Relaxed structures: P21/c Ba2TiO4(010) on C2/m Al2O3(100)

1 cell of Ba2TiO4(010) on 4 of Al2O3(100), with [100] along [011]; the film is strained by +4.1% and −2.0% in the plane and −0.4% along its normal. The learned potential PET-MAD placed the film on the substrate, for up to three pairs of terminations. DFT then relaxed up to 6 Å on each side of the interface, with the rest of the substrate held and the rest of the film rigid, and the same atoms of each slab alone.

The interface (64 Al, 20 Ba, 136 O and 10 Ti atoms), relaxed in r2SCAN+rVV10:
230
Lattice="2.9028 5.6097 0 -8.7086 5.6097 0 0 0 56" pbc="T T F"
O -1.451 1.139 7.049
O -7.257 6.749 7.049
O -4.354 6.749 7.049
O -1.451 6.749 7.049
O -4.355 4.311 7.073
O -1.452 4.311 7.073
O 1.451 4.311 7.073
O -4.355 9.92 7.073
Al -5.805 5.534 7.307
Al -2.902 5.534 7.307
Al 0 5.534 7.307
Al -5.805 11.144 7.307
Al -1.451 2.719 7.887
Al -7.256 8.329 7.887
Al -4.354 8.329 7.887
Al -1.451 8.329 7.887
O -2.902 2.703 8.902
O 0.001 2.703 8.902
O -5.805 8.312 8.902
O -2.902 8.312 8.902
O -5.805 5.559 9.126
O -2.902 5.559 9.126
O 0.001 5.559 9.126
O -5.805 11.168 9.126
Al -7.256 5.522 10.093
Al -4.354 5.522 10.093
Al -1.451 5.522 10.093
Al 1.452 5.522 10.093
Al -2.902 2.798 10.784
Al 0.001 2.798 10.784
Al -5.805 8.408 10.784
Al -2.902 8.408 10.784
O -4.353 3.965 10.876
O -1.451 3.965 10.876
O 1.452 3.965 10.876
O -4.354 9.575 10.876
O -1.451 1.454 10.982
O -7.256 7.064 10.982
O -4.353 7.064 10.982
O -1.451 7.064 10.982
O -2.903 2.636 12.73
O 0 2.636 12.73
O -5.806 8.245 12.73
O -2.903 8.245 12.73
O 0 0.106 12.858
Al -1.451 1.284 12.9
O -5.806 5.715 12.858
O -2.903 5.715 12.858
O 0 5.715 12.858
Al -7.257 6.894 12.9
Al -4.354 6.894 12.9
Al -1.451 6.894 12.9
Al -5.806 4.162 13.668
Al -2.903 4.162 13.668
Al 0 4.162 13.668
Al -5.806 9.772 13.668
O -4.354 4.113 14.649
O -1.451 4.113 14.649
O 1.451 4.113 14.649
O -4.354 9.723 14.649
O -1.451 1.406 14.758
O -7.257 7.016 14.758
O -4.354 7.016 14.758
O -1.451 7.016 14.758
Al 0 1.357 15.74
Al -5.806 6.966 15.74
Al -2.903 6.966 15.74
Al 0 6.966 15.74
Al -4.354 4.235 16.508
Al -1.451 4.235 16.508
Al 1.451 4.235 16.508
Al -4.354 9.845 16.508
O -5.806 5.413 16.55
O -2.903 5.413 16.55
O 0 5.413 16.55
O -5.806 11.023 16.55
O -2.903 2.883 16.678
O 0 2.883 16.678
O -5.806 8.493 16.678
O -2.903 8.493 16.678
O -4.354 4.061 18.432
O -1.451 4.061 18.432
O 1.451 4.061 18.432
O -4.354 9.671 18.432
O -1.451 1.531 18.56
Al -2.903 2.709 18.602
Al 0 2.709 18.602
O -7.257 7.141 18.56
O -4.354 7.141 18.56
O -1.451 7.141 18.56
Al -5.806 8.319 18.602
Al -2.903 8.319 18.602
Al -7.257 5.587 19.37
Al -4.354 5.587 19.37
Al -1.451 5.587 19.37
Al 1.451 5.587 19.37
O -5.806 5.538 20.351
O -2.903 5.538 20.351
O 0 5.538 20.351
O -5.806 11.148 20.351
O -2.903 2.831 20.46
O 0 2.831 20.46
O -5.806 8.441 20.46
O -2.903 8.441 20.46
Al -1.451 2.782 21.442
Al -7.257 8.392 21.442
Al -4.354 8.392 21.442
Al -1.451 8.392 21.442
Al 0 0.05 22.21
Al -5.806 5.66 22.21
Al -2.903 5.66 22.21
Al 0 5.66 22.21
O -1.451 1.228 22.252
O -7.257 6.838 22.252
O -4.354 6.838 22.252
O -1.451 6.838 22.252
O -4.354 4.308 22.38
O -1.451 4.308 22.38
O 1.451 4.308 22.38
O -4.354 9.918 22.38
O -2.913 5.495 24.149
O 0.006 5.477 24.124
O -5.803 11.082 24.133
O -2.906 2.98 24.229
O 0.003 2.968 24.234
O -5.803 5.49 24.161
Al -4.367 4.143 24.321
Al -1.454 4.144 24.295
Al 1.468 4.118 24.306
O -5.793 8.554 24.273
O -2.912 8.57 24.273
Al -4.354 9.739 24.337
Al 0.007 1.408 25.009
Al 0.001 7.027 24.986
Al -5.768 7.012 25.122
Al -2.948 7.023 25.096
O -1.455 1.389 25.978
O -7.277 7.01 26.014
O -1.433 6.983 25.974
O -4.349 6.981 26.142
O -4.362 4.223 26.203
O -1.445 4.221 26.162
O 1.47 4.238 26.181
O -4.37 9.834 26.225
Al 0.013 4.214 27.133
Al -5.814 4.207 27.228
Al -2.899 4.213 27.157
Al -5.814 9.82 27.234
Al -1.446 1.401 27.791
Al -7.258 6.986 27.82
Al -1.459 7.052 27.757
O -2.876 2.643 28.048
O 0.006 5.78 28.039
O -0.028 0.202 28.051
O -0.037 2.685 28.084
O -2.773 5.72 28.092
O -5.87 5.769 28.056
O -2.841 8.243 28.052
O -5.913 8.289 28.145
Al -4.357 6.984 28.227
O -4.347 6.914 30.025
Ba -1.245 4.613 30.271
Ba -6.455 8.51 31.263
O 0.894 5.204 31.418
O -8.047 6.532 31.611
O -1.742 2.725 31.804
Ti -3.832 6.684 31.759
Ti -1.052 1.03 32.105
O -2.108 6.177 32.077
O -3.953 8.285 32.558
O -4.875 5.566 32.733
Ba -4.139 3.092 32.788
Ba -7.316 5.035 33.816
O -6.814 8.873 33.798
O -1.06 0.73 33.888
Ba -0.455 4.633 33.862
O -2.718 3.978 35.143
Ba -3.875 6.644 35.095
O -2.614 9.032 35.296
Ti -6.819 8.515 35.549
O -0.839 6.722 35.626
O -6.615 6.732 35.862
Ti -3.928 2.907 35.988
O 0.284 3.337 36.302
O -5.603 9.596 36.376
Ba -0.934 0.964 36.459
O -3.862 6.346 37.598
O -3.91 3.283 37.748
Ba -6.277 4.711 37.689
Ba -1.492 4.914 37.654
Ba -6.836 8.664 38.885
O 0.736 5.638 38.966
O -8.053 6.284 39.043
Ti -3.843 6.723 39.358
O -1.155 2.893 39.478
O -4.058 8.505 39.678
Ti -0.94 1.11 39.795
O -2.248 6.284 40.109
O -5.071 5.641 40.187
Ba -3.933 3.056 40.271
O -6.813 8.897 41.407
Ba -0.471 4.714 41.463
Ba -7.299 4.915 41.498
O -0.96 0.736 41.556
Ba -3.838 6.573 42.693
O -2.7 3.992 42.783
O -2.619 8.948 42.85
Ti -6.83 8.514 43.166
O -0.806 6.736 43.289
O -6.615 6.732 43.481
Ti -3.928 2.907 43.607
O 0.29 3.388 43.915
Ba -0.927 1.014 44.038
O -5.616 9.586 44.003
Ba -6.276 4.687 45.275
O -3.997 6.418 45.3
O -3.903 3.299 45.362
Ba -1.526 5.042 45.391
O 0.861 5.728 46.293
Ba 1.626 3.225 46.488
O -7.87 6.258 46.712
Ti -4.001 6.711 47.087
O -1.07 2.795 47.157
Ti -0.844 0.984 47.366
O -2.285 6.548 47.549
O -4.646 8.421 47.489
Ba -3.637 2.922 47.794
O -4.95 5.282 47.793
Ba -7.191 4.86 48.916
O 2.159 5.832 48.966

The strained slab of P21/c Ba2TiO4(010) alone (20 Ba, 40 O and 10 Ti atoms), relaxed in r2SCAN+rVV10:
70
Lattice="2.9028 5.6097 0 -8.7086 5.6097 0 0 0 32" pbc="T T F"
O -3.629 5.843 6.604
Ba -1.369 4.881 6.654
O 0.852 5.294 7.789
Ba -6.54 8.541 7.805
O -8.086 6.549 8.026
O -1.725 2.838 8.093
Ti -3.744 6.604 8.207
O -3.966 8.412 8.409
Ti -1.094 1.119 8.486
O -2.075 6.26 8.876
Ba -4.18 3.242 9.092
O -4.945 5.736 9.279
Ba -7.338 5.053 10.197
O -6.779 8.915 10.226
O -1.093 0.821 10.267
Ba -0.459 4.688 10.307
Ba -3.825 6.618 11.536
O -2.715 3.987 11.577
O -2.609 8.995 11.644
Ti -6.815 8.515 11.98
O -0.779 6.719 12.132
O -6.613 6.734 12.28
Ti -3.926 2.908 12.406
O 0.286 3.338 12.72
O -5.601 9.597 12.794
Ba -0.932 0.965 12.877
O -3.86 6.347 14.016
Ba -6.275 4.712 14.107
Ba -1.49 4.915 14.072
O -3.908 3.284 14.166
Ba -6.834 8.665 15.303
O 0.738 5.639 15.384
O -8.051 6.285 15.461
Ti -3.841 6.724 15.776
O -1.153 2.894 15.896
O -4.056 8.506 16.096
Ti -0.938 1.111 16.213
O -2.246 6.285 16.527
O -5.069 5.642 16.605
Ba -3.931 3.057 16.689
O -6.811 8.898 17.825
Ba -0.469 4.715 17.881
Ba -7.297 4.916 17.916
O -0.958 0.738 17.974
Ba -3.836 6.574 19.111
O -2.698 3.993 19.201
O -2.617 8.949 19.268
Ti -6.828 8.515 19.584
O -0.804 6.737 19.707
O -6.613 6.734 19.899
Ti -3.926 2.908 20.025
O 0.292 3.389 20.333
O -5.614 9.587 20.421
Ba -0.925 1.015 20.456
Ba -6.274 4.688 21.693
O -3.995 6.419 21.718
O -3.901 3.3 21.78
Ba -1.524 5.043 21.809
O 0.863 5.729 22.711
Ba 1.628 3.226 22.905
O -7.868 6.259 23.129
Ti -3.999 6.712 23.505
O -1.068 2.796 23.575
Ti -0.842 0.986 23.784
O -4.644 8.422 23.907
O -2.283 6.549 23.967
Ba -3.635 2.923 24.212
O -4.948 5.284 24.211
Ba -7.189 4.861 25.334
O 2.162 5.833 25.384
